Relaxed structures from a DFT study of In on Ga's site at the threading screw (c-type) dislocation in GaN (P63mc)

They can include metastable forms and reference structures, such as a clean host or a free molecule. Learned potentials proposed many of the starting structures, and made any amorphous part.

The defect in the dipole's cell (Ga335InN336), relaxed in r2SCAN:
672
Lattice="17.5781 -19.2567 2.5678 20.6375 19.2567 -2.5087 0 0 10.3674" pbc="T T T"
N 15.379 13.303 -1.398
N 16.966 10.535 -1.342
N 23.313 10.564 -1.302
N 24.896 13.331 -1.291
N 20.139 10.553 -1.244
N 18.546 13.314 -1.193
N 21.722 13.324 -1.162
N 20.117 16.085 -0.951
N 23.293 16.094 -0.992
Ga 13.749 8.699 -0.92
Ga 26.517 8.735 -0.881
Ga 15.345 11.454 -0.805
Ga 15.342 5.95 -0.659
Ga 24.916 5.989 -0.668
Ga 16.94 8.703 -0.685
Ga 23.327 8.729 -0.663
Ga 24.924 11.479 -0.73
Ga 20.133 8.718 -0.597
Ga 18.535 11.46 -0.621
Ga 21.73 11.471 -0.597
Ga 16.933 14.21 -0.579
Ga 18.538 5.964 -0.507
Ga 21.729 5.979 -0.507
Ga 20.128 14.213 -0.463
Ga 23.322 14.223 -0.51
N 4.254 3.241 -0.253
Ga 16.95 3.213 -0.325
Ga 20.137 3.226 -0.274
Ga 23.314 3.244 -0.336
Ga 18.517 16.958 -0.246
Ga 21.705 16.965 -0.227
Ga 12.197 0.462 0.02
Ga 15.383 0.467 -0.007
Ga 18.565 0.47 0.007
Ga 21.734 0.483 0.019
Ga 24.874 0.516 -0.001
N 32.903 3.251 -0.032
N 7.497 3.23 0.057
N 9.264 0.388 0.233
Ga 2.64 2.288 0.23
Ga 23.381 -2.264 0.385
Ga 5.831 2.286 0.351
Ga 34.492 2.265 0.38
N 28.249 -3.166 0.482
Ga 13.825 -2.283 0.482
N 9.053 5.95 0.5
N 31.228 5.958 0.486
Ga 26.56 -2.239 0.617
In 31.232 2.054 0.56
N 29.459 3.257 0.689
N 10.62 8.704 0.693
N 29.656 8.732 0.742
Ga 24.979 -5.017 0.783
N 8.948 -3.145 0.776
N 10.739 3.214 0.806
Ga 32.882 5.017 0.85
N 7.43 -5.924 0.921
Ga 12.244 -5.022 0.909
Ga 10.634 -2.243 0.938
Ga 9.052 2.385 0.871
Ga 7.395 5.032 0.871
N 28.051 5.985 0.948
N 12.221 5.945 0.97
N 13.792 8.697 1.036
Ga 10.651 -7.769 1.144
Ga 26.568 -7.783 1.078
N 31.376 -3.157 1.135
Ga 8.986 7.779 1.147
N 26.479 8.74 1.074
N 15.391 11.44 1.148
Ga 28.151 -4.998 1.182
N 24.897 11.5 1.225
N 5.814 -3.163 1.315
Ga 29.698 5.04 1.347
N 15.37 5.92 1.298
N 24.894 5.962 1.286
N 16.963 8.687 1.269
N 23.31 8.724 1.29
N 18.553 11.463 1.332
Ga 29.739 -7.789 1.441
Ga 9.064 -4.984 1.364
N 13.799 3.137 1.438
N 26.457 3.182 1.356
Ga 10.582 5.024 1.389
N 18.548 5.934 1.447
N 21.724 5.95 1.447
N 20.136 8.707 1.357
N 21.725 11.481 1.356
N 16.978 14.222 1.374
N 23.309 14.254 1.444
Ga 7.478 -7.769 1.501
N 34.518 -3.165 1.511
Ga 29.739 -2.184 1.528
Ga 12.163 7.786 1.534
N 20.139 14.237 1.49
N 16.968 3.166 1.632
N 23.317 3.186 1.621
Ga 28.108 7.816 1.557
Ga 13.756 10.535 1.642
Ga 31.326 -5.03 1.673
N 7.163 -0.371 1.662
N 28.243 0.372 1.725
N 20.146 3.18 1.682
Ga 26.521 10.572 1.72
N 18.552 16.994 1.707
N 21.716 17.002 1.727
Ga 5.877 -5.03 1.785
N 4.165 -0.39 1.804
Ga 26.519 5.064 1.827
Ga 15.345 7.782 1.837
Ga 15.37 13.255 1.833
Ga 7.397 -2.253 1.888
N 1.024 -0.409 1.851
N 36.066 -0.409 1.916
N 32.857 -0.346 1.861
N 15.412 0.395 1.949
Ga 28.087 2.311 1.868
Ga 13.75 5.027 1.867
Ga 24.926 7.815 1.854
Ga 16.95 10.526 1.889
Ga 23.332 10.562 1.928
Ga 24.929 13.321 1.937
N 29.552 -0.251 2.039
N 12.25 0.29 1.975
N 18.586 0.418 1.963
N 21.77 0.426 1.976
N 24.97 0.416 1.962
Ga 18.542 7.791 1.997
Ga 21.735 7.806 2.004
Ga 20.14 10.546 1.987
Ga 18.545 13.284 2.035
Ga 32.899 -2.282 2.142
Ga 12.229 2.219 2.053
Ga 16.947 5.042 2.098
Ga 23.331 5.062 2.09
Ga 21.734 13.303 2.067
N 18.622 -16.022 2.248
Ga 4.25 -2.279 2.186
N 2.622 2.352 2.186
Ga 20.141 5.052 2.165
Ga 23.324 16.058 2.235
N 15.426 -16.03 2.302
N 17.016 -2.337 2.279
N 20.207 -2.326 2.263
N 23.411 -2.322 2.344
Ga 8.805 0.343 2.308
Ga 15.378 2.288 2.318
Ga 24.92 2.317 2.294
N 5.807 2.38 2.301
N 34.436 2.35 2.346
Ga 20.131 16.041 2.276
N 13.836 -2.361 2.434
Ga 18.558 2.3 2.399
Ga 21.741 2.31 2.401
N 17.006 -13.287 2.501
N 20.215 -13.283 2.508
N 18.614 -5.07 2.485
N 21.812 -5.063 2.534
N 18.61 -10.547 2.605
N 17.012 -7.811 2.63
N 20.214 -7.806 2.616
N 15.419 -5.08 2.585
N 26.644 -2.34 2.596
Ga 2.602 0.462 2.587
Ga 5.718 0.474 2.583
N 13.798 -13.282 2.656
N 23.427 -13.288 2.689
N 15.406 -10.549 2.684
N 21.817 -10.545 2.682
N 25.01 -5.05 2.739
Ga 17.003 -0.453 2.701
Ga 20.179 -0.445 2.705
Ga 23.367 -0.432 2.735
Ga 34.482 0.449 2.681
Ga 37.656 0.453 2.664
Ga 17.032 -16.976 2.8
N 13.812 -7.816 2.796
N 23.414 -7.8 2.754
Ga 13.844 -0.459 2.753
Ga 26.571 -0.428 2.756
Ga 31.38 0.567 2.787
N 8.965 2.27 2.827
N 31.191 2.449 2.76
N 7.423 5.06 2.824
N 32.849 5.09 2.81
N 25.017 -10.551 2.914
N 12.199 -10.538 2.913
N 12.232 -5.09 2.861
N 10.68 -2.421 2.898
N 26.602 -7.799 3.034
Ga 18.615 -3.201 2.979
Ga 21.802 -3.19 3.016
Ga 4.204 3.213 2.974
Ga 15.422 -14.226 3.122
Ga 18.611 -14.221 3.057
Ga 21.796 -14.22 3.145
N 10.61 -7.77 3.101
N 28.201 -5.065 3.14
Ga 15.443 -3.21 3.067
Ga 10.717 -0.535 3.106
N 9.032 7.767 3.105
Ga 17.018 -11.47 3.236
Ga 20.203 -11.465 3.238
Ga 17.028 -5.96 3.204
Ga 20.209 -5.951 3.182
Ga 24.999 -3.167 3.19
Ga 32.865 3.218 3.243
Ga 15.432 -8.718 3.342
Ga 18.615 -8.712 3.256
Ga 21.798 -8.706 3.322
Ga 23.391 -5.942 3.31
N 9.011 -4.991 3.325
Ga 7.379 3.18 3.269
N 29.624 5.048 3.303
Ga 13.831 -11.466 3.389
Ga 23.385 -11.467 3.4
N 29.786 -7.799 3.398
Ga 13.853 -5.974 3.384
Ga 12.302 -3.24 3.365
N 10.627 4.971 3.351
Ga 24.975 -8.712 3.536
N 7.434 -7.753 3.458
N 29.927 -2.481 3.469
N 12.204 7.752 3.492
N 28.064 7.805 3.513
Ga 12.239 -8.705 3.572
Ga 26.557 -5.953 3.602
N 31.417 -5.087 3.622
N 13.791 10.527 3.598
Ga 10.651 -11.47 3.686
Ga 10.656 -5.933 3.728
N 5.845 -4.979 3.743
Ga 28.189 -3.237 3.699
Ga 8.979 5.925 3.724
Ga 31.287 5.952 3.709
N 26.487 10.569 3.675
N 7.43 -2.171 3.847
N 27.951 2.266 3.818
N 13.795 4.985 3.825
N 26.457 5.049 3.782
N 15.376 7.763 3.793
N 24.894 7.806 3.808
N 16.967 10.532 3.842
N 15.382 13.296 3.785
Ga 9.064 -8.693 3.905
Ga 28.15 -8.714 3.866
Ga 29.636 3.215 3.901
N 18.553 7.779 3.95
Ga 10.572 8.698 3.92
N 20.141 10.55 3.94
N 23.313 10.564 3.882
N 24.897 13.33 3.892
Ga 29.75 -5.969 4.027
Ga 9.08 -3.165 3.981
N 12.242 2.176 3.998
Ga 10.565 3.138 3.999
N 23.302 5.041 4.043
N 21.724 7.795 3.956
Ga 29.702 8.723 3.97
N 18.552 13.307 3.989
N 21.724 13.323 4.021
Ga 7.479 -5.929 4.148
N 32.994 -2.27 4.085
N 4.256 -2.232 4.142
Ga 29.714 -0.71 4.128
N 16.965 5.012 4.052
N 20.137 5.027 4.118
N 24.866 2.285 4.244
Ga 12.153 5.931 4.197
Ga 28.101 5.981 4.172
N 20.121 16.081 4.232
N 23.295 16.093 4.191
N 15.381 2.247 4.272
Ga 13.749 8.697 4.264
Ga 26.518 8.734 4.303
Ga 31.394 -3.305 4.383
N 18.555 2.265 4.353
N 21.722 2.276 4.354
Ga 15.346 11.449 4.379
Ga 5.897 -3.175 4.54
N 2.647 0.502 4.539
N 5.85 0.536 4.515
Ga 15.342 5.949 4.525
Ga 24.917 5.991 4.516
Ga 16.94 8.701 4.499
Ga 23.327 8.729 4.521
Ga 24.925 11.479 4.454
N 34.501 0.484 4.634
N 37.677 0.492 4.618
Ga 26.495 3.261 4.581
Ga 20.134 8.716 4.587
Ga 18.538 11.455 4.562
Ga 21.731 11.47 4.586
Ga 16.939 14.199 4.603
Ga 34.53 -3.236 4.733
N 13.776 -0.509 4.709
N 16.976 -0.491 4.655
N 20.156 -0.482 4.659
N 23.31 -0.478 4.687
N 26.394 -0.479 4.714
N 31.306 0.374 4.705
Ga 13.742 3.199 4.66
Ga 18.538 5.963 4.676
Ga 21.729 5.979 4.676
Ga 20.13 14.21 4.72
Ga 23.323 14.222 4.673
N 17.008 -16.917 4.758
Ga 23.317 3.246 4.849
N 18.6 -3.226 4.934
Ga 7.507 -0.403 4.901
Ga 27.999 0.518 4.916
N 4.252 3.241 4.931
Ga 16.95 3.213 4.859
Ga 20.138 3.226 4.911
Ga 18.521 16.952 4.936
N 18.606 -14.174 5.012
N 15.393 -3.232 5.024
N 21.805 -3.222 4.972
Ga 4.26 -0.449 5.038
Ga 21.707 16.964 4.956
N 15.407 -14.178 5.079
N 21.803 -14.166 5.098
N 20.213 -5.963 5.136
Ga 1.06 -0.461 5.079
Ga 32.916 -0.522 5.083
Ga 36.091 -0.475 5.142
N 10.465 -0.405 5.087
N 17.007 -11.441 5.19
N 20.21 -11.437 5.191
N 18.611 -8.703 5.209
N 17.006 -5.966 5.158
N 25.016 -3.217 5.15
Ga 12.197 0.462 5.204
Ga 15.383 0.467 5.177
Ga 18.565 0.47 5.191
Ga 21.733 0.483 5.202
Ga 24.873 0.516 5.182
N 7.497 3.23 5.24
N 32.825 3.221 5.208
N 13.806 -11.438 5.344
N 15.406 -8.703 5.296
N 21.816 -8.704 5.276
N 13.797 -5.962 5.341
N 23.42 -5.963 5.267
N 12.167 -3.206 5.328
N 23.412 -11.449 5.355
N 9.264 0.388 5.417
Ga 2.636 2.288 5.413
Ga 15.416 -16.058 5.53
Ga 18.604 -16.05 5.477
N 12.199 -8.7 5.529
N 25.016 -8.718 5.492
Ga 17.007 -2.284 5.508
Ga 20.194 -2.278 5.491
Ga 5.83 2.287 5.535
N 10.607 -11.458 5.643
N 26.618 -5.96 5.561
Ga 23.381 -2.263 5.569
Ga 34.47 2.26 5.566
Ga 17.014 -13.302 5.73
Ga 20.196 -13.295 5.737
N 10.591 -5.933 5.687
Ga 18.611 -5.034 5.715
N 28.243 -3.18 5.659
Ga 13.825 -2.283 5.666
N 9.052 5.95 5.684
N 31.228 5.968 5.667
Ga 18.609 -10.544 5.835
N 28.198 -8.728 5.823
Ga 20.205 -7.787 5.846
Ga 15.426 -5.038 5.815
Ga 21.798 -5.028 5.763
Ga 26.561 -2.239 5.799
Ga 13.835 -13.296 5.88
Ga 23.378 -13.302 5.915
Ga 15.426 -10.545 5.914
Ga 21.794 -10.542 5.911
N 9.02 -8.696 5.862
Ga 17.02 -7.79 5.861
Ga 31.268 2.262 5.86
N 29.587 3.207 5.856
N 10.619 8.702 5.877
N 29.656 8.732 5.927
Ga 13.834 -7.79 6.026
Ga 23.39 -7.786 5.983
N 29.792 -5.957 5.984
Ga 24.979 -5.018 5.966
N 8.948 -3.145 5.96
N 10.739 3.214 5.99
Ga 32.876 5.03 6.037
Ga 24.979 -10.554 6.142
Ga 12.239 -10.543 6.14
N 7.431 -5.924 6.104
Ga 12.244 -5.022 6.093
Ga 10.634 -2.243 6.122
Ga 9.051 2.385 6.054
Ga 7.394 5.032 6.054
N 28.062 5.967 6.127
N 12.221 5.944 6.154
N 13.792 8.695 6.22
Ga 10.651 -7.769 6.327
Ga 26.566 -7.786 6.261
N 31.385 -3.175 6.314
Ga 8.985 7.778 6.331
N 26.484 8.733 6.258
N 15.392 11.435 6.332
Ga 28.147 -5.009 6.365
N 24.899 11.497 6.409
Ga 9.064 -4.983 6.547
N 5.815 -3.164 6.498
N 26.496 3.174 6.537
Ga 29.711 5.024 6.505
N 15.37 5.919 6.482
N 24.902 5.956 6.471
N 16.964 8.685 6.453
N 20.138 8.704 6.54
N 23.313 8.721 6.475
N 18.556 11.457 6.515
N 21.726 11.479 6.54
Ga 29.739 -7.793 6.625
N 13.799 3.137 6.622
Ga 10.582 5.023 6.573
N 18.55 5.932 6.631
N 21.728 5.948 6.631
N 16.985 14.207 6.556
N 23.31 14.252 6.628
Ga 7.478 -7.768 6.685
N 34.53 -3.183 6.689
Ga 29.726 -2.231 6.698
Ga 12.162 7.786 6.718
Ga 28.113 7.806 6.736
N 20.141 14.233 6.674
N 7.164 -0.371 6.846
N 16.97 3.165 6.816
N 23.329 3.184 6.805
Ga 13.756 10.533 6.826
Ga 31.328 -5.042 6.858
N 28.24 0.354 6.893
N 20.15 3.179 6.866
Ga 26.523 10.568 6.903
N 18.553 16.987 6.89
N 21.717 17.001 6.91
Ga 5.877 -5.03 6.968
N 1.028 -0.411 7.034
N 4.167 -0.391 6.988
N 32.907 -0.404 7.039
Ga 28.135 2.291 7.029
Ga 26.529 5.056 7.012
Ga 15.346 7.781 7.021
Ga 24.929 7.811 7.038
Ga 15.371 13.25 7.016
Ga 7.398 -2.253 7.072
N 36.076 -0.416 7.1
N 15.412 0.395 7.133
N 18.587 0.418 7.147
N 24.973 0.415 7.145
Ga 13.75 5.027 7.051
Ga 16.951 10.524 7.072
Ga 23.334 10.56 7.112
Ga 24.93 13.319 7.12
N 29.521 -0.309 7.222
N 12.25 0.289 7.159
N 21.772 0.426 7.159
Ga 12.229 2.219 7.237
Ga 18.543 7.789 7.181
Ga 21.737 7.804 7.187
Ga 20.142 10.543 7.171
Ga 18.549 13.277 7.22
Ga 32.914 -2.318 7.322
Ga 16.948 5.041 7.282
Ga 20.143 5.051 7.349
Ga 23.335 5.06 7.274
Ga 21.736 13.301 7.251
N 18.615 -16.022 7.432
Ga 4.251 -2.279 7.37
N 20.207 -2.326 7.447
N 2.625 2.351 7.369
Ga 23.325 16.057 7.418
N 15.404 -16.027 7.486
N 17.016 -2.337 7.463
N 23.411 -2.322 7.528
Ga 8.806 0.344 7.491
Ga 15.379 2.287 7.502
Ga 24.938 2.315 7.473
N 34.464 2.334 7.522
N 5.808 2.38 7.484
Ga 20.133 16.038 7.46
N 13.836 -2.361 7.617
Ga 18.561 2.3 7.583
Ga 21.748 2.309 7.584
N 17.003 -13.288 7.685
N 20.214 -13.284 7.692
N 18.613 -5.07 7.669
N 21.811 -5.063 7.718
N 13.795 -13.286 7.837
N 18.609 -10.548 7.789
N 17.011 -7.812 7.814
N 20.213 -7.806 7.8
N 15.419 -5.08 7.768
N 26.643 -2.341 7.778
Ga 2.604 0.462 7.77
Ga 5.719 0.474 7.766
Ga 31.365 0.492 7.808
Ga 37.661 0.451 7.846
N 23.426 -13.289 7.873
N 15.405 -10.551 7.868
N 21.816 -10.546 7.866
N 23.413 -7.801 7.938
N 25.008 -5.051 7.922
Ga 13.845 -0.46 7.936
Ga 17.004 -0.453 7.885
Ga 20.18 -0.445 7.889
Ga 23.368 -0.431 7.918
Ga 26.573 -0.428 7.938
Ga 34.491 0.435 7.867
N 31.254 2.385 7.855
Ga 17.021 -16.974 7.982
N 13.813 -7.816 7.98
N 12.232 -5.091 8.045
N 8.966 2.27 8.011
N 7.423 5.061 8.008
N 32.847 5.088 7.986
N 25.016 -10.552 8.098
N 12.199 -10.537 8.097
N 10.68 -2.422 8.082
Ga 18.609 -14.221 8.241
N 26.6 -7.804 8.217
Ga 18.615 -3.201 8.163
Ga 21.801 -3.19 8.199
Ga 4.206 3.213 8.157
Ga 15.419 -14.227 8.308
Ga 21.795 -14.22 8.329
N 10.61 -7.771 8.285
N 28.194 -5.078 8.323
Ga 15.443 -3.21 8.251
Ga 10.717 -0.535 8.29
N 9.032 7.768 8.289
Ga 17.017 -11.471 8.42
Ga 20.203 -11.465 8.422
Ga 18.614 -8.712 8.44
Ga 17.028 -5.961 8.388
Ga 20.208 -5.951 8.366
Ga 24.998 -3.168 8.372
Ga 32.9 3.203 8.391
Ga 15.431 -8.719 8.526
Ga 21.797 -8.707 8.505
Ga 23.389 -5.943 8.494
N 9.011 -4.991 8.508
Ga 12.302 -3.24 8.548
Ga 7.379 3.18 8.453
N 10.627 4.971 8.535
N 29.623 5.051 8.469
Ga 13.83 -11.468 8.573
Ga 23.384 -11.468 8.584
N 7.434 -7.754 8.642
N 29.785 -7.804 8.581
Ga 13.853 -5.974 8.568
N 29.914 -2.528 8.633
Ga 24.973 -8.714 8.72
N 12.204 7.753 8.676
N 28.064 7.805 8.693
Ga 12.239 -8.705 8.756
Ga 26.552 -5.959 8.788
N 31.417 -5.099 8.807
N 13.791 10.529 8.782
Ga 10.651 -11.466 8.872
Ga 10.656 -5.933 8.912
N 5.846 -4.98 8.927
Ga 28.178 -3.253 8.887
Ga 8.98 5.926 8.908
Ga 31.292 5.945 8.895
N 26.487 10.569 8.858
Ga 28.149 -8.716 9.049
N 7.43 -2.171 9.031
N 27.932 2.238 8.985
N 13.795 4.986 9.008
N 26.46 5.042 8.968
N 15.376 7.764 8.977
N 24.895 7.805 8.992
Ga 9.064 -8.694 9.089
Ga 29.543 3.265 9.112
N 18.552 7.78 9.134
N 21.724 7.796 9.14
Ga 10.573 8.7 9.104
Ga 29.748 -5.974 9.21
Ga 9.08 -3.165 9.164
N 12.241 2.176 9.182
Ga 10.565 3.138 9.183
N 16.965 5.012 9.236
N 23.302 5.04 9.227
Ga 29.702 8.723 9.153
Ga 7.479 -5.929 9.331
N 33.004 -2.318 9.266
N 4.257 -2.233 9.326
Ga 29.687 -0.752 9.256
N 20.137 5.028 9.302
N 24.861 2.281 9.423
Ga 12.153 5.932 9.381
Ga 28.094 5.99 9.363
N 15.381 2.247 9.455
N 18.555 2.265 9.537
N 21.721 2.275 9.537
Ga 31.385 -3.316 9.568
Ga 5.898 -3.176 9.723
N 31.319 0.216 9.719
N 2.648 0.501 9.723
N 5.851 0.536 9.699
N 16.976 -0.491 9.839
N 20.156 -0.483 9.843
N 34.496 0.47 9.823
N 37.678 0.489 9.801
Ga 13.741 3.2 9.844
Ga 26.487 3.252 9.769
N 17.015 -16.919 9.938
Ga 34.539 -3.256 9.92
N 13.776 -0.509 9.893
N 23.31 -0.479 9.871
N 26.395 -0.48 9.901
N 18.6 -3.227 10.118
Ga 7.507 -0.403 10.084
Ga 28.009 0.497 10.117
N 18.606 -14.174 10.196
N 15.393 -3.232 10.207
N 21.805 -3.222 10.156
Ga 32.926 -0.574 10.237
Ga 4.26 -0.449 10.221
N 15.406 -14.181 10.264
N 21.803 -14.166 10.282
N 17.006 -5.966 10.342
N 20.213 -5.963 10.32
N 25.016 -3.217 10.333
Ga 1.061 -0.463 10.263
Ga 36.093 -0.481 10.325
N 10.465 -0.406 10.271
N 17.007 -11.442 10.374
N 20.21 -11.437 10.375
N 18.611 -8.703 10.393
N 13.806 -11.441 10.527
N 23.412 -11.448 10.538
N 15.406 -8.704 10.48
N 21.816 -8.703 10.46
N 13.797 -5.963 10.525
N 23.42 -5.963 10.45
N 12.167 -3.206 10.512
Ga 15.429 -16.062 10.713
Ga 18.608 -16.05 10.66
N 12.199 -8.701 10.713
N 25.017 -8.717 10.677
N 26.62 -5.956 10.747
Ga 17.007 -2.284 10.692
Ga 20.194 -2.279 10.675
N 10.606 -11.463 10.83
Ga 17.014 -13.302 10.914
Ga 20.196 -13.295 10.921
N 10.591 -5.934 10.871
Ga 18.611 -5.034 10.899
Ga 21.798 -5.029 10.947
Ga 18.609 -10.544 11.019
N 9.02 -8.697 11.045
N 28.199 -8.726 11.007
Ga 17.019 -7.791 11.044
Ga 20.205 -7.787 11.03
Ga 15.426 -5.038 10.999
Ga 13.833 -13.3 11.067
Ga 23.378 -13.301 11.099
Ga 15.425 -10.546 11.098
Ga 21.794 -10.542 11.095
Ga 13.833 -7.791 11.21
Ga 23.391 -7.785 11.167
N 29.792 -5.952 11.167
Ga 24.979 -10.553 11.326
Ga 12.239 -10.545 11.324
